Relaxed surfaces of PdTe3 (P63mc)

Miller indices refer to the conventional cell with roughly a = 8.2 Å, c = 10.9 Å. A slab's termination, or an adsorbate's site, needn't be the most stable one. Unless it was free, the lattice is the bulk crystal's, which may come from another functional.

A (0001) slab (6 Pd and 18 Te atoms), relaxed in r2SCAN+rVV10 with the first 8 atoms held:
24
Lattice="8.0924 0 0 -4.0462 7.0082 0 0 0 23.0844" pbc="T T F"
Te 0 0 10.047
Te 4.046 0.24 10.224
Te 2.231 3.384 10.224
Te 5.861 3.384 10.224
Te 1.839 1.062 12.86
Te 6.253 1.062 12.86
Te 0 4.672 12.92
Te 4.046 4.884 12.86
Te 0 2.098 7.116
Te -2.229 5.959 7.116
Te 2.229 5.959 7.116
Te 4.046 2.336 7.25
Te 0 4.672 8.632
Pd 2.027 1.17 8.659
Pd 6.065 1.17 8.659
Pd 4.046 4.668 8.659
Pd 0 2.347 14.352
Pd -2.014 5.835 14.352
Pd 2.014 5.835 14.352
Te 4.046 2.336 14.476
Te 0 0 15.721
Te -1.783 3.643 15.933
Te 1.783 3.643 15.933
Te 0 6.731 15.933
